Relaxed structures from a DFT study of a regular Si-O bond near the interface of HfO2/SiO2 on Si(001)

They can include metastable forms and reference structures, such as a clean host or a free molecule. Learned potentials proposed many of the starting structures, and made any amorphous part.

A reaction's end (H6Hf33O131Si122), relaxed in r2SCAN:
292
Lattice="10.8885 0 0 0 10.8885 0 1.0762 -0.3654 37.9438" pbc="T T T"
O 2.859 2.695 0.128
O 8.32 8.081 0.183
Si 9.463 9.238 0.247
Si 4.036 3.823 0.273
Si 1.593 1.703 0.395
Si 2.003 7.011 0.354
Si 4.106 9.349 0.394
Si 7.511 1.763 0.544
Si 7.2 6.941 0.475
Si 9.184 3.539 0.582
Si 0.242 8.108 1.519
Si 2.825 0.012 1.584
Si 5.675 2.739 1.63
Si 8.48 -0.017 1.695
Si 3.024 5.425 1.701
Si 5.631 8.157 1.724
Si 0.1 2.724 1.835
Si 8.308 5.346 1.767
Si 4.271 1.333 2.949
Si 9.784 6.75 2.97
Si 1.531 9.488 2.971
Si 7.033 9.531 3.026
Si 1.56 4.115 3.05
Si 6.93 4.06 3.13
Si 4.341 6.761 3.106
Si 9.781 1.252 3.174
Si 2.926 2.688 4.35
Si 8.401 8.116 4.342
Si 5.623 -0.021 4.36
Si 8.344 2.661 4.417
Si 0.209 5.443 4.417
Si 2.908 8.143 4.362
Si 5.645 5.416 4.504
Si 0.254 10.787 4.466
Si 4.28 9.491 5.74
Si 1.604 1.319 5.762
Si 6.975 1.315 5.756
Si 4.254 4.027 5.77
Si 9.729 4.042 5.751
Si 1.564 6.796 5.757
Si 7.056 6.779 5.776
Si 9.733 9.445 5.766
Si 8.357 -0.057 7.08
Si 2.941 -0.04 7.139
Si 0.208 2.671 7.102
Si 5.624 2.67 7.117
Si 2.913 5.417 7.097
Si 8.386 5.392 7.142
Si 5.656 8.129 7.105
Si 11.085 8.105 7.139
Si 9.713 1.298 8.447
Si 1.57 4.054 8.446
Si 4.301 1.316 8.509
Si 6.992 4.016 8.474
Si 4.287 6.751 8.464
Si 9.737 6.753 8.515
Si 1.558 9.47 8.482
Si 7.022 9.486 8.461
Si 5.682 -0.062 9.834
Si 11.043 -0.081 9.816
Si 8.337 2.628 9.824
Si 2.928 2.717 9.818
Si 5.637 5.381 9.83
Si 11.115 5.381 9.832
Si 2.938 8.115 9.835
Si 8.358 8.133 9.849
Si 1.538 1.315 11.078
Si 9.713 4.01 11.119
Si 4.301 4.035 11.236
Si 1.575 6.755 11.198
Si 6.976 6.765 11.177
Si 4.338 9.464 11.182
Si 7.024 1.244 11.253
Si 9.694 9.48 11.262
Si 2.956 0.017 12.398
Si 11.01 2.576 12.437
Si 8.401 5.423 12.448
Si 5.664 2.623 12.577
Si 2.951 5.441 12.584
Si 5.644 8.089 12.617
Si 11.105 8.118 12.564
Si 8.306 10.757 12.724
Si 1.496 3.974 13.679
Si 7.086 4.038 13.788
Si 1.652 9.548 13.754
Si 4.278 1.245 13.924
Si 9.721 6.754 13.899
Si 9.719 1.275 13.982
Si 4.216 6.838 14.062
Si 6.957 9.351 14.167
Si 2.586 2.446 15.026
Si 10.927 5.136 15.048
Si 5.887 5.549 15.079
Si 0.525 0.139 15.159
Si 8.661 2.977 15.207
Si 5.072 10.321 15.245
Si 3.245 8.707 15.257
Si 8.177 7.669 15.461
O 1.554 1.334 15.618
O 9.82 4.061 15.66
O 7.087 6.465 15.721
H 4.368 4.068 16.121
H 0.835 5.772 16.121
O 5.251 4.517 16.269
O 3.035 3.309 16.358
H 5.36 -0.13 16.642
O 7.977 2.411 16.572
O 11.148 10.224 16.562
O 2.449 8.648 16.723
O 8.827 7.988 16.944
O 4.952 6.54 17.372
Si 1.241 9.379 17.56
Si 2.653 3.434 17.96
O 10.064 5.915 17.997
H 5.006 7.271 17.989
Si 7.837 2.99 18.093
O 1.139 4.034 18.092
O 6.745 4.165 18.117
Si 5.329 5.07 18.096
Si 9.747 7.488 18.205
O 11.158 8.284 18.245
O 9.35 3.446 18.534
O 3.904 4.303 18.497
O 2.735 1.955 18.585
Si 10.571 4.524 18.682
O 1.927 10.326 18.683
O 7.283 1.784 19.024
Si 2.078 0.822 19.529
O 5.729 5.797 19.532
O 8.957 7.734 19.632
O 0.594 1.375 19.904
O 6.646 10.219 19.971
Si 7.483 0.724 20.228
O 10.782 4.821 20.246
O 9.095 0.448 20.315
O 2.941 0.624 20.876
Si 6.375 5.282 20.9
Si 10.363 1.137 21.023
O 7.848 4.64 21.073
Si 9.208 8.051 21.216
Hf 6.039 8.905 21.312
O 10.419 8.996 21.482
O 5.343 4.193 21.562
O 6.433 6.751 21.64
O 7.089 1.304 21.676
O 3.297 5.806 21.689
Hf 9.725 4.556 21.832
O 10.029 2.51 21.895
O 4.199 8.291 21.905
O 7.897 8.694 22.044
O 9.341 6.672 22.122
O 1.594 7.76 22.125
O 2.872 3.201 22.19
Si 3.919 4.416 22.244
O 10.947 0.327 22.308
Si 3.053 7.242 22.373
O 5.41 10.348 22.583
Hf 3.162 1.089 22.792
Hf 0.698 9.285 23.078
O 11.301 4.883 23.156
O 2.578 10.017 23.274
Hf 7.598 6.713 23.392
Hf 6.593 0.921 23.554
O 4.909 2.017 23.604
O 1.577 1.853 23.701
Hf 10.427 1.586 23.942
O 3.84 4.654 23.896
O 6.489 5.076 23.862
O 8.413 2.051 24.019
O 8.872 4.936 23.97
O 3.364 7.266 24.051
O 5.899 7.687 24.121
Hf 4.453 9.249 24.131
Hf 1.841 3.873 24.174
O 11.487 7.885 24.627
O 10.64 -0.238 24.721
Hf 10.444 6.098 24.742
O 8.765 7.538 24.827
O 6.228 10.212 24.898
Hf 7.517 3.669 25.036
Hf 5.051 5.983 25.013
O 3.718 0.383 25.052
O 11.006 3.116 25.253
O 1.389 5.532 25.474
O 6.591 1.731 25.563
Hf 4.549 2.254 25.726
O 2.714 3.045 25.894
O 5.594 4.062 25.96
Hf 2.163 7.371 26.004
O 3.721 8.826 26.031
O 6.72 6.309 26.349
O 3.762 6.082 26.522
O 8.608 9.821 26.541
O 9.805 6.04 26.621
Hf 6.821 -0.202 26.767
O 1.457 0.817 26.845
Hf 8.305 7.635 26.81
Hf 10.53 10.469 26.775
O 8.007 3.801 26.928
O 1.278 9.159 26.863
Hf 3.025 10.522 26.903
O 9.927 1.498 27.031
Hf 0.937 2.756 27.15
O 4.695 0.931 27.352
O 6.498 8.856 27.561
Hf 6.515 4.952 27.915
O 9.969 7.982 28.043
O 1.942 6.946 28.069
O 7.27 1.169 28.202
O 10.397 3.946 28.209
O 2.244 3.827 28.312
Hf 8.883 2.529 28.385
O 4.904 3.703 28.473
Hf 3.373 5.512 28.493
O 8.031 6.201 28.572
Hf 9.962 5.885 28.756
O 5.221 6.423 28.855
O 2.773 9.757 28.861
O 10.628 10.373 28.865
Hf 0.835 8.548 28.974
Hf 5.598 1.913 29.208
O 0.926 1.901 29.346
O 7.3 3.496 29.414
Hf 5.76 8.363 29.388
O 5.406 10.514 29.66
O 3.726 1.535 29.896
O 11.078 6.965 30.117
Hf 2.359 3.002 30.19
O 9.282 1.908 30.279
O 2.896 5.146 30.378
O 7.375 8.225 30.365
Hf 3.602 10.391 30.519
Hf 10.902 0.518 30.578
O 9.538 4.686 30.745
O 4.4 8.499 30.891
O 0.923 9.389 30.883
O 5.855 2.515 31.242
Hf 7.931 3.264 31.399
O 1.943 0.878 31.6
O 1.058 3.709 31.653
Si 7.707 8.422 31.933
Si 10.578 4.523 31.96
O 3.508 3.407 32.059
O 7.066 4.946 32.069
Hf 11.161 7.889 32.129
O 9.168 7.863 32.195
O 9.881 0.104 32.266
O 2.39 7.235 32.258
O 7.456 9.972 32.299
Si 4.828 2.616 32.509
Hf 2.513 5.206 32.451
O 7.811 1.724 32.632
O 11.233 5.835 32.623
O 3.204 9.855 32.701
O 6.499 7.608 32.755
Si 8.408 0.259 32.91
O 4.25 1.136 32.883
O 4.718 5.963 32.935
Si 2.738 0.492 32.989
Hf 4.049 7.973 32.957
O 9.761 3.604 33.062
Si 6.368 5.956 33.084
O 5.434 3.326 33.847
O 11.189 8.727 33.929
O 1.91 0.786 34.306
O 2.433 5.198 34.412
O 8.264 0.065 34.532
O 7.175 5.843 34.498
Si 9.976 3.442 34.722
O 3.409 7.619 34.816
O 11.502 2.89 35.067
O 9.248 7.464 35.236
O 3.48 2.537 35.327
O 8.784 2.509 35.254
O 9.629 4.914 35.28
Si 1.946 1.959 35.435
Si 5.107 2.793 35.367
Si 2.435 6.45 35.431
Si 10.747 8.134 35.353
Si 7.807 1.237 35.543
O 6.194 1.565 35.508
Si 8.474 6.059 35.461
O 11.816 6.978 35.723
O 5.435 3.79 36.618
O 10.796 9.211 36.601
O 1.852 1.257 36.894
O 2.856 5.862 36.891
O 8.15 0.759 37.04
O 7.847 5.981 36.959
H 5.835 9.553 37.127
H 10.752 3.594 37.199
O 4.101 7.847 37.868

A reaction's end (H6Hf33O131Si122), relaxed in HSE06:
292
Lattice="10.8885 0 0 0 10.8885 0 1.0762 -0.3654 37.9438" pbc="T T T"
O 2.863 2.72 0.166
O 8.327 8.11 0.218
Si 4.041 3.844 0.289
Si 9.471 9.261 0.261
Si 1.603 1.723 0.424
Si 2.014 7.051 0.37
Si 4.112 9.389 0.424
Si 7.208 6.97 0.497
Si 7.517 1.794 0.576
Si 9.184 3.57 0.62
Si 0.252 8.144 1.539
Si 2.836 0.05 1.621
Si 8.494 0.013 1.711
Si 5.681 2.777 1.658
Si 3.036 5.46 1.711
Si 5.641 8.193 1.743
Si 8.313 5.383 1.799
Si 0.109 2.758 1.855
Si 4.279 1.376 2.978
Si 9.793 6.793 2.991
Si 1.535 9.527 2.996
Si 7.043 9.571 3.042
Si 1.569 4.157 3.062
Si 4.349 6.799 3.122
Si 9.791 1.289 3.189
Si 6.932 4.102 3.157
Si 5.638 0.025 4.377
Si 2.935 2.74 4.369
Si 8.357 2.703 4.43
Si 0.222 5.488 4.431
Si 2.92 8.186 4.377
Si 8.412 8.164 4.36
Si 5.65 5.466 4.529
Si 0.264 10.833 4.488
Si 1.613 1.372 5.777
Si 6.989 1.362 5.771
Si 4.256 4.081 5.794
Si 9.741 4.09 5.762
Si 1.575 6.844 5.771
Si 7.065 6.837 5.794
Si 4.293 9.541 5.752
Si 9.741 9.496 5.786
Si 2.959 0.018 7.145
Si 8.369 -0.003 7.101
Si 0.221 2.728 7.118
Si 5.644 2.729 7.124
Si 8.401 5.449 7.148
Si 2.916 5.473 7.122
Si 0.213 8.158 7.15
Si 5.669 8.191 7.124
Si 4.321 1.38 8.508
Si 9.723 1.362 8.46
Si 1.567 4.116 8.477
Si 7.006 4.083 8.48
Si 4.3 6.81 8.477
Si 9.751 6.807 8.521
Si 1.577 9.53 8.481
Si 7.034 9.548 8.49
Si 11.064 -0.02 9.809
Si 8.354 2.709 9.833
Si 2.962 2.787 9.818
Si 5.655 5.446 9.841
Si 2.958 8.183 9.839
Si 5.701 0.028 9.852
Si 11.104 5.444 9.869
Si 8.374 8.177 9.859
Si 1.569 1.381 11.051
Si 9.688 4.086 11.178
Si 1.59 6.825 11.197
Si 6.994 6.816 11.202
Si 4.361 9.538 11.179
Si 9.712 9.539 11.243
Si 7.032 1.364 11.269
Si 4.324 4.108 11.252
Si 2.975 0.09 12.379
Si 11.067 2.656 12.408
Si 5.684 2.736 12.64
Si 2.973 5.52 12.58
Si 8.342 5.463 12.555
Si 5.687 8.182 12.609
Si 11.113 8.177 12.556
Si 8.337 -0.036 12.669
Si 1.537 4.045 13.678
Si 1.673 9.613 13.72
Si 4.284 1.318 13.908
Si 9.791 1.325 13.9
Si 9.737 6.816 13.908
Si 7.019 4.126 14.015
Si 4.259 6.923 14.025
Si 7.014 9.481 14.124
Si 2.627 2.525 15.039
Si 10.943 5.182 15.039
Si 0.566 0.192 15.136
Si 8.736 2.966 15.164
Si 3.283 8.781 15.19
Si 5.103 10.398 15.199
Si 5.857 5.779 15.294
Si 8.252 7.852 15.438
O 1.569 1.402 15.569
O 9.848 4.086 15.631
O 7.052 6.793 15.754
H 0.84 5.802 16.127
O 3.045 3.339 16.381
O 8.201 2.191 16.5
O 11.218 10.263 16.538
H 5.381 -0.076 16.607
O 5.121 5.441 16.715
O 2.511 8.679 16.666
O 8.914 8.111 16.928
Si 1.303 9.387 17.515
O 6.5 3.573 17.832
Si 2.584 3.386 17.931
Si 7.892 2.751 17.986
O 10.063 5.952 17.973
O 1.082 4.015 18.072
Si 5.314 4.623 18.084
Si 9.803 7.537 18.174
O 11.238 8.276 18.195
O 9.243 3.527 18.449
O 2.665 1.907 18.54
H 5.618 8.58 18.521
O 3.839 4.194 18.601
Si 10.518 4.537 18.639
O 1.974 10.283 18.677
O 7.479 1.591 18.993
H 5.486 7.103 19.133
O 5.926 5.553 19.283
O 5.289 8.068 19.266
Si 2.071 0.779 19.518
O 9.018 7.782 19.596
O 0.575 1.296 19.889
O 6.672 10.202 19.992
O 10.709 4.765 20.21
Si 7.548 0.637 20.283
O 9.136 0.315 20.448
Si 6.369 5.168 20.829
O 2.939 0.609 20.857
Si 10.406 1.067 21.063
O 7.812 4.517 21.06
Si 9.16 8.008 21.204
Hf 5.935 8.822 21.201
O 5.251 4.145 21.422
O 6.331 6.64 21.507
O 10.318 8.955 21.631
O 7.098 1.302 21.67
O 3.266 5.791 21.677
Hf 9.707 4.492 21.831
O 10.053 2.447 21.908
O 9.271 6.589 22.038
O 4.16 8.26 22.024
O 7.788 8.563 21.973
O 2.825 3.171 22.17
Si 3.87 4.381 22.202
O 1.555 7.727 22.153
O 11.043 0.295 22.334
Si 3.004 7.199 22.415
O 5.334 10.345 22.548
Hf 3.147 1.036 22.784
O 11.273 4.836 23.148
Hf 0.678 9.25 23.136
Hf 7.547 6.663 23.323
O 2.561 9.986 23.302
Hf 6.546 0.871 23.52
O 4.875 1.988 23.586
O 1.587 1.83 23.732
O 6.461 5.022 23.824
O 3.829 4.611 23.853
O 8.845 4.884 23.931
Hf 10.433 1.557 23.958
O 8.409 2.003 24.022
O 3.319 7.195 24.082
O 5.87 7.607 24.087
Hf 4.449 9.202 24.099
Hf 1.831 3.839 24.179
Hf 10.412 6.044 24.737
O 11.448 7.837 24.663
O 10.628 10.62 24.734
O 8.714 7.451 24.78
O 6.233 10.154 24.863
Hf 7.496 3.62 25.015
Hf 5.031 5.921 25.005
O 3.722 0.351 25.063
O 10.995 3.082 25.26
O 6.56 1.682 25.526
O 1.359 5.493 25.468
Hf 4.525 2.208 25.715
O 2.702 3.025 25.901
O 5.581 4.018 25.936
Hf 2.149 7.325 26.011
O 3.696 8.79 26.011
O 6.693 6.27 26.342
O 3.746 6.032 26.523
O 8.603 9.772 26.522
O 9.764 6 26.609
Hf 6.82 -0.236 26.733
Hf 8.29 7.587 26.783
Hf 10.522 10.435 26.789
O 1.452 0.782 26.852
O 7.977 3.756 26.914
O 1.271 9.127 26.874
Hf 3.017 10.477 26.901
O 9.927 1.464 27.043
Hf 0.931 2.72 27.163
O 4.684 0.903 27.351
O 6.491 8.837 27.558
Hf 6.504 4.921 27.906
O 9.968 7.935 28.021
O 1.938 6.91 28.075
O 7.254 1.138 28.175
O 10.376 3.918 28.206
O 2.232 3.794 28.329
Hf 8.864 2.498 28.378
O 4.902 3.68 28.473
Hf 3.371 5.477 28.501
O 8.017 6.176 28.558
Hf 9.948 5.863 28.748
O 5.212 6.404 28.855
O 2.771 9.723 28.867
O 10.615 10.332 28.87
Hf 0.827 8.515 28.973
Hf 5.588 1.874 29.203
O 0.918 1.872 29.364
O 7.292 3.463 29.413
Hf 5.763 8.346 29.39
O 5.395 10.495 29.66
O 3.722 1.512 29.905
O 11.057 6.942 30.114
Hf 2.352 2.976 30.208
O 9.26 1.869 30.268
O 2.891 5.109 30.386
O 7.372 8.232 30.377
Hf 3.594 10.371 30.523
Hf 10.887 0.489 30.582
O 9.539 4.643 30.77
O 4.409 8.489 30.898
O 0.91 9.362 30.881
O 5.852 2.488 31.25
Hf 7.924 3.239 31.399
O 1.939 0.85 31.612
O 1.064 3.688 31.674
Si 7.715 8.414 31.942
Si 10.584 4.495 31.981
O 3.512 3.39 32.069
O 7.073 4.919 32.098
Hf 11.163 7.865 32.135
O 9.174 7.852 32.194
O 9.881 0.096 32.28
O 2.402 7.214 32.262
O 7.468 9.955 32.335
Si 4.828 2.594 32.517
Hf 2.518 5.189 32.464
O 7.823 1.711 32.642
O 11.244 5.815 32.619
O 3.208 9.841 32.703
O 6.514 7.59 32.758
Si 8.416 0.25 32.933
O 4.244 1.119 32.89
Si 2.737 0.473 32.999
O 4.737 5.956 32.956
Hf 4.061 7.957 32.958
O 9.787 3.592 33.101
Si 6.385 5.943 33.102
O 5.429 3.299 33.858
O 11.187 8.707 33.934
O 1.92 0.779 34.321
O 2.443 5.215 34.426
O 7.193 5.844 34.517
O 8.273 0.07 34.557
Si 9.994 3.435 34.755
O 3.424 7.63 34.819
O 11.516 2.879 35.109
O 8.803 2.503 35.279
O 9.633 4.903 35.312
O 9.267 7.455 35.259
O 3.49 2.518 35.351
Si 5.114 2.78 35.383
Si 2.454 6.467 35.441
Si 10.759 8.133 35.367
O 6.209 1.565 35.528
Si 1.959 1.942 35.459
Si 8.486 6.056 35.486
Si 7.821 1.241 35.569
O 11.838 6.992 35.741
O 5.438 3.782 36.631
O 10.803 9.213 36.612
O 1.875 1.246 36.92
O 2.881 5.903 36.906
O 7.861 6 36.984
O 8.154 0.787 37.074
H 10.74 3.626 37.234
H 5.835 9.598 37.159
O 4.102 7.895 37.901

A reaction's end (H6Hf33O131Si122), relaxed in HSE06:
292
Lattice="10.8885 0 0 0 10.8885 0 1.0762 -0.3654 37.9438" pbc="T T T"
O 2.862 2.684 0.164
O 8.324 8.076 0.221
Si 4.035 3.811 0.296
Si 9.465 9.23 0.27
Si 1.598 1.69 0.419
Si 2.005 7.013 0.371
Si 4.108 9.349 0.422
Si 7.202 6.939 0.498
Si 7.509 1.758 0.574
Si 9.177 3.529 0.618
Si 0.243 8.103 1.539
Si 2.827 0.009 1.611
Si 5.672 2.734 1.656
Si 3.022 5.419 1.713
Si 5.632 8.152 1.744
Si 8.479 10.863 1.712
Si 8.305 5.342 1.791
Si 0.1 2.714 1.853
Si 4.27 1.329 2.97
Si 9.785 6.745 2.985
Si 1.53 9.483 2.989
Si 7.033 9.525 3.042
Si 1.559 4.11 3.062
Si 6.927 4.057 3.148
Si 4.34 6.753 3.12
Si 9.781 1.244 3.187
Si 5.623 -0.026 4.372
Si 2.924 2.686 4.361
Si 8.344 2.656 4.424
Si 0.208 5.437 4.426
Si 2.908 8.138 4.371
Si 8.402 8.111 4.353
Si 5.642 5.411 4.518
Si 0.253 10.781 4.479
Si 4.28 9.486 5.746
Si 1.603 1.315 5.769
Si 6.975 1.31 5.762
Si 4.252 4.023 5.779
Si 9.729 4.036 5.756
Si 1.563 6.792 5.762
Si 7.056 6.775 5.783
Si 9.732 9.44 5.774
Si 8.356 -0.06 7.081
Si 2.942 -0.043 7.14
Si 0.206 2.667 7.103
Si 5.624 2.666 7.119
Si 2.911 5.414 7.099
Si 8.386 5.387 7.144
Si 5.655 8.126 7.107
Si 11.085 8.1 7.142
Si 9.712 1.295 8.444
Si 1.568 4.051 8.444
Si 4.301 1.313 8.507
Si 6.992 4.012 8.471
Si 4.286 6.748 8.462
Si 9.736 6.748 8.513
Si 1.559 9.467 8.478
Si 7.022 9.482 8.459
Si 5.682 -0.064 9.828
Si 11.043 -0.085 9.807
Si 8.336 2.625 9.818
Si 2.928 2.716 9.81
Si 5.637 5.378 9.821
Si 11.115 5.378 9.828
Si 2.939 8.114 9.828
Si 8.357 8.129 9.842
Si 1.538 1.312 11.063
Si 9.712 4.008 11.111
Si 7.024 1.243 11.243
Si 4.301 4.035 11.225
Si 1.575 6.754 11.188
Si 6.974 6.761 11.165
Si 4.339 9.462 11.172
Si 9.694 9.477 11.249
Si 2.956 0.016 12.379
Si 11.012 2.573 12.419
Si 8.397 5.419 12.434
Si 11.104 8.116 12.549
Si 5.663 2.622 12.561
Si 2.954 5.444 12.568
Si 5.648 8.088 12.601
Si 8.307 10.754 12.706
Si 1.499 3.975 13.655
Si 1.653 9.548 13.732
Si 7.079 4.038 13.776
Si 4.276 1.244 13.901
Si 9.716 6.752 13.879
Si 9.72 1.272 13.957
Si 4.218 6.844 14.043
Si 6.962 9.348 14.146
Si 2.588 2.448 15.003
Si 10.92 5.129 15.017
Si 0.529 0.142 15.134
Si 5.885 5.557 15.066
Si 8.658 2.969 15.181
Si 3.25 8.715 15.229
Si 5.077 10.322 15.212
Si 8.18 7.67 15.444
O 1.551 1.34 15.579
O 9.815 4.054 15.617
O 7.086 6.473 15.695
H 4.366 4.075 16.105
H 0.819 5.758 16.1
O 3.031 3.305 16.338
O 5.243 4.524 16.25
O 7.988 2.397 16.549
O 11.162 10.236 16.54
H 5.366 -0.131 16.608
O 2.461 8.666 16.698
O 8.834 7.984 16.927
O 4.979 6.531 17.375
Si 1.254 9.392 17.536
Si 2.649 3.437 17.939
O 10.083 5.928 17.993
H 5.049 7.252 17.997
Si 7.844 2.979 18.067
O 1.142 4.047 18.079
O 6.738 4.137 18.085
Si 5.335 5.052 18.081
Si 9.761 7.5 18.188
O 11.169 8.296 18.214
O 9.349 3.462 18.497
O 3.904 4.298 18.473
O 2.719 1.962 18.569
Si 10.573 4.53 18.666
O 1.934 10.332 18.665
O 7.308 1.775 19.007
Si 2.074 0.826 19.514
O 5.743 5.76 19.523
O 8.985 7.751 19.619
O 0.588 1.359 19.899
O 6.646 10.222 19.966
Si 7.485 0.724 20.222
O 10.767 4.803 20.234
O 9.093 0.445 20.328
O 2.938 0.643 20.86
Si 6.37 5.276 20.904
Si 10.364 1.133 21.024
O 7.838 4.638 21.096
Si 9.214 8.048 21.208
Hf 6.039 8.905 21.303
O 10.414 8.99 21.514
O 5.334 4.201 21.576
O 6.419 6.75 21.63
O 7.081 1.306 21.664
O 3.297 5.822 21.703
Hf 9.724 4.556 21.83
O 10.034 2.506 21.894
O 4.204 8.302 21.91
O 7.895 8.678 22.024
O 9.336 6.665 22.105
O 1.605 7.779 22.135
O 2.868 3.222 22.203
O 10.951 0.33 22.311
Si 3.914 4.433 22.257
Si 3.059 7.259 22.383
O 5.435 10.338 22.588
Hf 3.149 1.104 22.777
Hf 0.707 9.296 23.089
O 11.286 4.88 23.164
O 2.591 10.035 23.271
Hf 7.595 6.716 23.379
Hf 6.593 0.93 23.545
O 4.895 2.003 23.598
O 1.573 1.869 23.693
Hf 10.43 1.6 23.938
O 3.839 4.667 23.906
O 6.489 5.088 23.876
O 8.411 2.062 24.019
O 8.867 4.945 23.969
O 3.37 7.284 24.057
O 5.901 7.689 24.125
Hf 4.46 9.262 24.138
Hf 1.839 3.885 24.185
O 11.486 7.896 24.634
O 10.647 -0.216 24.729
Hf 10.439 6.107 24.742
O 8.759 7.53 24.823
O 6.231 10.231 24.905
Hf 7.513 3.68 25.045
Hf 5.056 5.99 25.028
O 3.716 0.387 25.073
O 11.012 3.115 25.26
O 6.584 1.749 25.547
O 1.384 5.547 25.468
Hf 4.544 2.253 25.718
O 2.711 3.05 25.895
O 5.592 4.069 25.969
Hf 2.164 7.38 26.012
O 3.717 8.837 26.035
O 6.716 6.319 26.365
O 3.757 6.094 26.53
O 8.618 9.827 26.543
O 9.802 6.051 26.623
Hf 6.833 -0.192 26.769
Hf 8.311 7.638 26.812
Hf 10.539 10.486 26.782
O 1.463 0.824 26.863
O 7.997 3.808 26.94
O 1.283 9.169 26.876
Hf 3.029 10.528 26.919
O 9.936 1.51 27.052
Hf 0.938 2.76 27.161
O 4.698 0.951 27.355
O 6.514 8.875 27.575
Hf 6.518 4.964 27.928
O 9.974 7.98 28.047
O 1.941 6.951 28.073
O 7.267 1.186 28.198
O 10.395 3.956 28.216
O 2.247 3.83 28.321
Hf 8.881 2.542 28.396
O 4.91 3.726 28.498
Hf 3.376 5.518 28.501
O 8.037 6.211 28.576
Hf 9.967 5.899 28.757
O 5.217 6.443 28.862
O 2.778 9.761 28.879
O 10.634 10.375 28.868
Hf 0.836 8.555 28.981
Hf 5.599 1.924 29.215
O 0.927 1.91 29.368
O 7.302 3.501 29.43
Hf 5.769 8.38 29.401
O 5.405 10.525 29.659
O 3.732 1.545 29.908
O 11.076 6.973 30.122
Hf 2.363 3.012 30.202
O 9.274 1.904 30.282
O 2.889 5.147 30.382
O 7.377 8.245 30.385
Hf 3.61 10.405 30.533
Hf 10.899 0.521 30.585
O 9.549 4.67 30.779
O 4.418 8.522 30.91
O 0.909 9.392 30.889
O 5.864 2.511 31.26
Hf 7.936 3.266 31.414
O 1.947 0.873 31.611
O 1.076 3.714 31.676
Si 7.719 8.434 31.948
Si 10.594 4.518 31.988
O 3.525 3.422 32.059
O 7.075 4.944 32.099
Hf 11.167 7.89 32.141
O 9.178 7.873 32.201
O 9.888 0.116 32.277
O 2.406 7.243 32.269
O 7.471 9.978 32.326
Si 4.832 2.62 32.52
Hf 2.526 5.217 32.461
O 7.83 1.731 32.649
O 11.251 5.839 32.625
O 3.213 9.865 32.712
O 6.519 7.614 32.771
Si 8.422 0.268 32.929
O 4.244 1.145 32.887
Si 2.738 0.496 33
O 4.739 5.981 32.954
Hf 4.062 7.982 32.971
O 9.795 3.607 33.102
Si 6.385 5.965 33.105
O 5.428 3.318 33.866
O 11.186 8.72 33.946
O 1.913 0.793 34.317
O 2.448 5.218 34.42
O 7.19 5.854 34.519
O 8.279 0.074 34.55
Si 9.996 3.441 34.758
O 3.425 7.633 34.829
O 11.518 2.889 35.112
O 8.807 2.504 35.28
O 9.631 4.907 35.316
O 9.265 7.455 35.263
O 3.49 2.519 35.353
Si 5.114 2.781 35.386
Si 2.454 6.465 35.442
Si 10.758 8.132 35.373
O 6.211 1.566 35.518
Si 1.958 1.948 35.462
Si 8.483 6.058 35.488
Si 7.822 1.241 35.564
O 11.837 6.989 35.738
O 5.436 3.769 36.644
O 10.799 9.201 36.626
O 1.87 1.236 36.914
O 2.871 5.878 36.901
O 7.851 5.987 36.981
O 8.15 0.77 37.064
H 10.733 3.58 37.231
H 5.834 9.552 37.156
O 4.099 7.853 37.903
